Relaxed crystal structures

K2AgAs (Cmcm), relaxed in HSEsol:
{"group": "Cmcm", "cell": {"a": 9.942, "b": 7.842, "c": 5.993}, "sites": [["K", "8g", 0.171, 0.3576, 0.25], ["Ag", "4a", 0, 0, 0], ["As", "4c", 0, 0.7424, 0.25]]}

Na2AgAs (Cmcm), relaxed in HSEsol:
{"group": "Cmcm", "cell": {"a": 8.763, "b": 7.346, "c": 5.603}, "sites": [["Na", "8g", 0.1763, 0.3561, 0.25], ["Ag", "4a", 0, 0, 0], ["As", "4c", 0, 0.7164, 0.25]]}

NaAgC2 (P4/mmm), relaxed in HSEsol:
{"group": "P4/mmm", "cell": {"a": 3.723, "c": 5.284}, "sites": [["Ag", "1a", 0, 0, 0], ["Na", "1d", 0.5, 0.5, 0.5], ["C", "2g", 0, 0, 0.3832]]}

AgPN2 (I-42d), relaxed in HSEsol:
{"group": "I-42d", "cell": {"a": 4.806, "c": 7.44}, "sites": [["Ag", "4a", 0, 0, 0], ["P", "4b", 0, 0, 0.5], ["N", "8d", 0.3749, 0.25, 0.125]]}

AgBS2 (I-42d), relaxed in HSEsol:
{"group": "I-42d", "cell": {"a": 5.422, "c": 8.522}, "sites": [["Ag", "4a", 0, 0, 0], ["B", "4b", 0, 0, 0.5], ["S", "8d", 0.3382, 0.25, 0.125]]}

AgBSe2 (I-42d), relaxed in HSEsol:
{"group": "I-42d", "cell": {"a": 5.699, "c": 9.109}, "sites": [["Ag", "4a", 0, 0, 0], ["B", "4b", 0, 0, 0.5], ["Se", "8d", 0.3292, 0.25, 0.125]]}

AgBS2 (R3), relaxed in HSEsol:
{"group": "R3", "cell": {"a": 15.704, "c": 4.422}, "sites": [["Ag", "9b", 0.43, 0.0037, 0.833], ["B", "9b", 0.1211, 0.031, -0.0326], ["S", "9b", 0.2488, 0.0626, -0.0098], ["S", "9b", 0.034, 0.9012, -0.0377]]}

AgBS2 (P-4m2), relaxed in HSEsol:
{"group": "P-4m2", "cell": {"a": 3.203, "c": 6.122}, "sites": [["B", "1a", 0, 0, 0], ["Ag", "1c", 0.5, 0.5, 0.5], ["S", "2g", 0, 0.5, 0.181]]}
